Relaxed surfaces of Mn2LiB7 (Pm)

Miller indices refer to the conventional cell with roughly a = 4.8 Å, b = 2.9 Å, c = 5.6 Å, beta = 89.5°. A slab's termination, or an adsorbate's site, needn't be the most stable one. Unless it was free, the lattice is the bulk crystal's, which may come from another functional.

A (001) slab (42 B, 6 Li and 12 Mn atoms), relaxed in r2SCAN with the first 26 atoms held:
60
Lattice="5.4808 0 0 2.5943 4.8279 0 0 0 30.435" pbc="T T F"
Mn 2.919 0.107 11.877
Mn 1.475 2.521 11.877
B 1.244 0.744 12.849
B 5.282 3.158 12.849
Li 3.549 2.122 12.926
Li 7.586 4.536 12.926
B 6.305 2.131 13.824
B 4.861 4.545 13.824
B 3.757 0.608 14.281
B 2.314 3.022 14.281
Mn 0.474 0.283 14.892
Mn 4.512 2.697 14.892
B 6.597 2.306 15.604
B 5.153 4.72 15.604
B 4.12 0.825 15.857
B 2.677 3.239 15.857
B 3.844 2.299 16.743
B 7.882 4.712 16.743
B 1.319 0.789 16.808
B 5.357 3.203 16.808
Mn 3.283 0.324 17.586
Mn 1.839 2.738 17.586
B 1.608 0.961 18.558
Li 3.913 2.339 18.635
B 5.646 3.375 18.558
Li 7.95 4.753 18.635
Li 1.727 1.257 6.752
B 3.804 2.35 7.093
Li 6.556 4.552 7.075
B 3.987 3.934 7.537
B 5.138 1.58 7.678
B 2.541 2.945 8.076
B 6.418 2.285 8.569
B 4.97 4.626 8.654
Mn 0.247 0.124 9.139
Mn 4.326 2.618 9.222
B 3.591 0.501 9.809
B 2.195 2.934 9.85
B 6.124 2.023 10.184
B 4.66 4.452 10.225
B 3.404 1.998 10.931
B 7.406 4.455 10.894
B 0.853 0.538 11.2
B 4.917 2.924 11.22
B 6.669 2.349 19.527
B 5.225 4.763 19.527
B 4.115 0.822 20.011
B 2.671 3.236 20.011
Mn 0.838 0.501 20.624
Mn 4.875 2.915 20.624
B 2.918 0.106 21.26
B 1.475 2.52 21.26
B 4.512 1.059 21.61
B 3.069 3.473 21.61
B 1.775 1.061 22.356
B 5.812 3.475 22.356
B 0.124 0.074 22.592
B 4.162 2.488 22.592
Mn 3.602 0.515 23.185
Mn 2.159 2.929 23.185
